Relaxed structures: Fm-3m Cu(111) on P63/mmc Mg(0001)

19 cells of Cu(111) on 12 of Mg(0001), with [32-5] along [1-100]; the film is strained by −1.1% and −1.1% in the plane and +0.7% along its normal. The learned potential PET-MAD placed the film on the substrate, for up to three pairs of terminations. DFT then relaxed up to 6 Å on each side of the interface, with the rest of the substrate held and the rest of the film rigid, and the same atoms of each slab alone.

The interface (Cu114Mg60), relaxed in r2SCAN+rVV10:
174
Lattice="0 10.8834 0 -9.4253 -5.4417 0 0 0 36" pbc="T T F"
Mg -7.854 -4.534 6.576
Mg -6.283 -1.814 6.576
Mg -3.142 -1.814 6.576
Mg -7.854 0.907 6.576
Mg -4.713 0.907 6.576
Mg -1.571 0.907 6.576
Mg -6.283 3.628 6.576
Mg -3.142 3.628 6.576
Mg 0 3.628 6.576
Mg -4.713 6.349 6.576
Mg -1.571 6.349 6.576
Mg 0 9.07 6.576
Mg -9.424 -3.629 9.192
Mg -7.853 -0.908 9.192
Mg -4.711 -0.908 9.192
Mg -9.424 1.813 9.192
Mg -6.282 1.813 9.192
Mg -3.14 1.813 9.192
Mg -7.853 4.534 9.192
Mg -4.711 4.534 9.192
Mg -1.57 4.534 9.192
Mg -6.282 7.255 9.192
Mg -3.14 7.255 9.192
Mg -1.57 9.975 9.192
Mg -7.854 -4.535 11.789
Mg -6.284 -1.814 11.789
Mg -3.142 -1.814 11.789
Mg -7.854 0.907 11.789
Mg -4.713 0.907 11.789
Mg -1.571 0.907 11.789
Mg -6.284 3.628 11.789
Mg -3.142 3.628 11.789
Mg 0 3.628 11.789
Mg -4.713 6.349 11.789
Mg -1.571 6.349 11.789
Mg 0 9.069 11.789
Mg -6.287 -3.624 14.319
Mg -7.859 -0.905 14.329
Mg -6.291 1.813 14.339
Mg -0.013 1.82 14.341
Mg -7.864 4.542 14.319
Mg -4.723 4.535 14.316
Mg -1.584 4.54 14.327
Mg -3.144 7.263 14.34
Mg -0.006 7.265 14.329
Mg -4.713 -0.906 14.377
Mg -1.578 -0.897 14.379
Mg -3.155 1.813 14.375
Mg -6.312 -1.867 16.897
Mg -7.878 0.885 16.875
Mg -9.364 3.627 16.899
Mg -6.309 3.636 16.861
Mg -3.174 3.67 16.895
Mg -0.005 3.657 16.876
Mg -4.711 6.312 16.863
Mg -1.538 6.332 16.879
Mg -7.829 6.362 16.866
Mg -4.787 0.902 16.958
Mg -1.541 0.966 16.963
Mg -3.105 9.005 16.965
Cu -6.266 5.427 19.02
Cu -7.259 -3.145 19.095
Cu -8.212 -0.837 19.062
Cu -6.701 1.199 19.148
Cu -9.301 1.439 19.067
Cu -0.289 2.472 19.147
Cu -5.182 3.127 19.12
Cu -7.772 3.408 19.093
Cu -1.305 4.802 19.066
Cu -3.771 5.136 19.091
Cu -8.798 5.635 19.131
Cu -4.815 7.52 19.128
Cu -5.737 -1.054 19.221
Cu -2.723 2.769 19.217
Cu -2.391 7.171 19.159
Cu -0.916 9.127 19.229
Cu -3.338 -1.404 19.391
Cu -1.81 0.494 19.385
Cu -4.222 0.868 19.378
Cu -5.934 -2.581 21.225
Cu -8.393 -2.293 21.196
Cu -6.939 -0.274 21.237
Cu -9.407 -0.019 21.172
Cu -7.941 1.993 21.197
Cu -1.433 3.416 21.235
Cu -3.931 3.705 21.221
Cu -6.43 3.998 21.163
Cu -8.914 4.264 21.228
Cu -2.454 5.687 21.198
Cu -4.94 5.991 21.163
Cu -7.408 6.282 21.166
Cu -0.991 7.687 21.241
Cu -0.435 1.126 21.293
Cu -5.452 1.734 21.289
Cu -3.468 7.972 21.296
Cu -1.96 -0.901 21.375
Cu -4.463 -0.573 21.372
Cu -2.93 1.428 21.37
Cu -8.54 -3.736 23.299
Cu -4.606 -2.042 23.338
Cu -7.075 -1.734 23.297
Cu -0.615 -0.307 23.34
Cu -5.614 0.278 23.343
Cu -8.088 0.559 23.293
Cu -1.6 1.99 23.343
Cu -4.117 2.279 23.337
Cu -6.611 2.571 23.299
Cu -9.077 2.84 23.299
Cu -0.122 3.991 23.291
Cu -2.614 4.263 23.296
Cu -5.107 4.557 23.272
Cu -7.575 4.853 23.275
Cu -1.133 6.261 23.292
Cu -3.614 6.535 23.298
Cu -6.082 6.845 23.273
Cu -2.125 8.544 23.344
Cu -3.111 -0.024 23.373
Cu -7.246 -3.182 25.382
Cu -3.278 -1.463 25.382
Cu -5.758 -1.177 25.382
Cu -8.238 -0.891 25.382
Cu -1.79 0.541 25.382
Cu -4.27 0.828 25.382
Cu -6.75 1.114 25.382
Cu -9.23 1.401 25.382
Cu -0.301 2.546 25.382
Cu -2.782 2.833 25.382
Cu -5.262 3.119 25.382
Cu -7.742 3.406 25.382
Cu -1.293 4.838 25.382
Cu -3.774 5.124 25.382
Cu -6.254 5.41 25.382
Cu -8.734 5.697 25.382
Cu -2.285 7.129 25.382
Cu -4.766 7.415 25.382
Cu -0.797 9.134 25.382
Cu -5.914 -2.609 27.428
Cu -8.395 -2.322 27.428
Cu -1.946 -0.89 27.428
Cu -4.426 -0.604 27.428
Cu -6.907 -0.318 27.428
Cu -9.387 -0.031 27.428
Cu -0.458 1.114 27.428
Cu -2.938 1.401 27.428
Cu -5.418 1.687 27.428
Cu -7.899 1.974 27.428
Cu -1.45 3.406 27.428
Cu -3.93 3.692 27.428
Cu -6.41 3.978 27.428
Cu -8.891 4.265 27.428
Cu -2.442 5.697 27.428
Cu -4.922 5.983 27.428
Cu -7.403 6.27 27.428
Cu -0.954 7.702 27.428
Cu -3.434 7.988 27.428
Cu -8.561 -3.755 29.472
Cu -4.592 -2.037 29.472
Cu -7.073 -1.75 29.472
Cu -0.624 -0.318 29.472
Cu -3.104 -0.032 29.472
Cu -5.584 0.255 29.472
Cu -8.065 0.541 29.472
Cu -1.616 1.973 29.472
Cu -4.096 2.259 29.472
Cu -6.577 2.546 29.472
Cu -9.057 2.832 29.472
Cu -0.128 3.978 29.472
Cu -2.608 4.264 29.472
Cu -5.088 4.551 29.472
Cu -7.569 4.837 29.472
Cu -1.12 6.269 29.472
Cu -3.6 6.556 29.472
Cu -6.08 6.842 29.472
Cu -2.112 8.56 29.472

The strained slab of Fm-3m Cu(111) alone (Cu114), relaxed in r2SCAN+rVV10:
114
Lattice="0 10.8834 0 -9.4253 -5.4417 0 0 0 24" pbc="T T F"
Cu -7.258 -3.162 6.856
Cu -3.289 -1.444 6.856
Cu -5.77 -1.157 6.856
Cu -8.25 -0.871 6.856
Cu -1.801 0.561 6.856
Cu -4.282 0.847 6.856
Cu -6.762 1.134 6.856
Cu -9.243 1.42 6.855
Cu -0.313 2.566 6.856
Cu -2.793 2.852 6.856
Cu -5.274 3.139 6.855
Cu -7.754 3.425 6.855
Cu -1.305 4.857 6.856
Cu -3.786 5.143 6.856
Cu -6.266 5.43 6.856
Cu -8.746 5.716 6.855
Cu -2.297 7.148 6.856
Cu -4.778 7.435 6.856
Cu -0.809 9.153 6.856
Cu -5.931 -2.585 8.906
Cu -8.411 -2.299 8.906
Cu -1.962 -0.867 8.906
Cu -4.442 -0.581 8.905
Cu -6.922 -0.294 8.906
Cu -9.403 -0.007 8.906
Cu -0.474 1.137 8.905
Cu -2.954 1.424 8.906
Cu -5.434 1.711 8.905
Cu -7.915 1.997 8.905
Cu -1.465 3.429 8.906
Cu -3.946 3.715 8.906
Cu -6.426 4.002 8.905
Cu -8.906 4.288 8.906
Cu -2.458 5.72 8.906
Cu -4.938 6.007 8.906
Cu -7.418 6.293 8.905
Cu -0.97 7.725 8.906
Cu -3.45 8.011 8.906
Cu -8.567 -3.737 10.961
Cu -4.599 -2.018 10.962
Cu -7.079 -1.732 10.962
Cu -0.63 -0.3 10.962
Cu -3.11 -0.014 10.961
Cu -5.59 0.273 10.962
Cu -8.071 0.56 10.961
Cu -1.622 1.992 10.962
Cu -4.103 2.277 10.962
Cu -6.583 2.564 10.961
Cu -9.063 2.85 10.962
Cu -0.134 3.997 10.962
Cu -2.615 4.282 10.962
Cu -5.095 4.569 10.962
Cu -7.575 4.856 10.961
Cu -1.126 6.287 10.961
Cu -3.607 6.574 10.962
Cu -6.087 6.86 10.961
Cu -2.118 8.579 10.962
Cu -7.253 -3.165 13.023
Cu -3.284 -1.447 13.023
Cu -5.764 -1.161 13.023
Cu -8.245 -0.874 13.023
Cu -1.796 0.558 13.023
Cu -4.276 0.844 13.023
Cu -6.756 1.131 13.023
Cu -9.237 1.417 13.023
Cu -0.308 2.563 13.023
Cu -2.788 2.849 13.023
Cu -5.268 3.136 13.023
Cu -7.749 3.422 13.023
Cu -1.3 4.854 13.023
Cu -3.78 5.14 13.023
Cu -6.26 5.427 13.023
Cu -8.741 5.713 13.023
Cu -2.292 7.145 13.023
Cu -4.772 7.431 13.023
Cu -0.804 9.15 13.023
Cu -5.921 -2.593 15.069
Cu -8.401 -2.306 15.069
Cu -1.952 -0.874 15.069
Cu -4.433 -0.588 15.069
Cu -6.913 -0.301 15.069
Cu -9.393 -0.015 15.069
Cu -0.464 1.131 15.069
Cu -2.944 1.417 15.069
Cu -5.425 1.703 15.069
Cu -7.905 1.99 15.069
Cu -1.456 3.422 15.069
Cu -3.936 3.708 15.069
Cu -6.417 3.995 15.069
Cu -8.897 4.281 15.069
Cu -2.448 5.713 15.069
Cu -4.928 6 15.069
Cu -7.409 6.286 15.069
Cu -0.96 7.718 15.069
Cu -3.44 8.004 15.069
Cu -8.567 -3.739 17.113
Cu -4.598 -2.02 17.113
Cu -7.079 -1.734 17.113
Cu -0.63 -0.302 17.113
Cu -3.11 -0.015 17.113
Cu -5.591 0.271 17.113
Cu -8.071 0.557 17.113
Cu -1.622 1.989 17.113
Cu -4.102 2.276 17.113
Cu -6.583 2.562 17.113
Cu -9.063 2.849 17.113
Cu -0.134 3.994 17.113
Cu -2.614 4.281 17.113
Cu -5.095 4.567 17.113
Cu -7.575 4.853 17.113
Cu -1.126 6.285 17.113
Cu -3.606 6.572 17.113
Cu -6.087 6.858 17.113
Cu -2.118 8.577 17.113
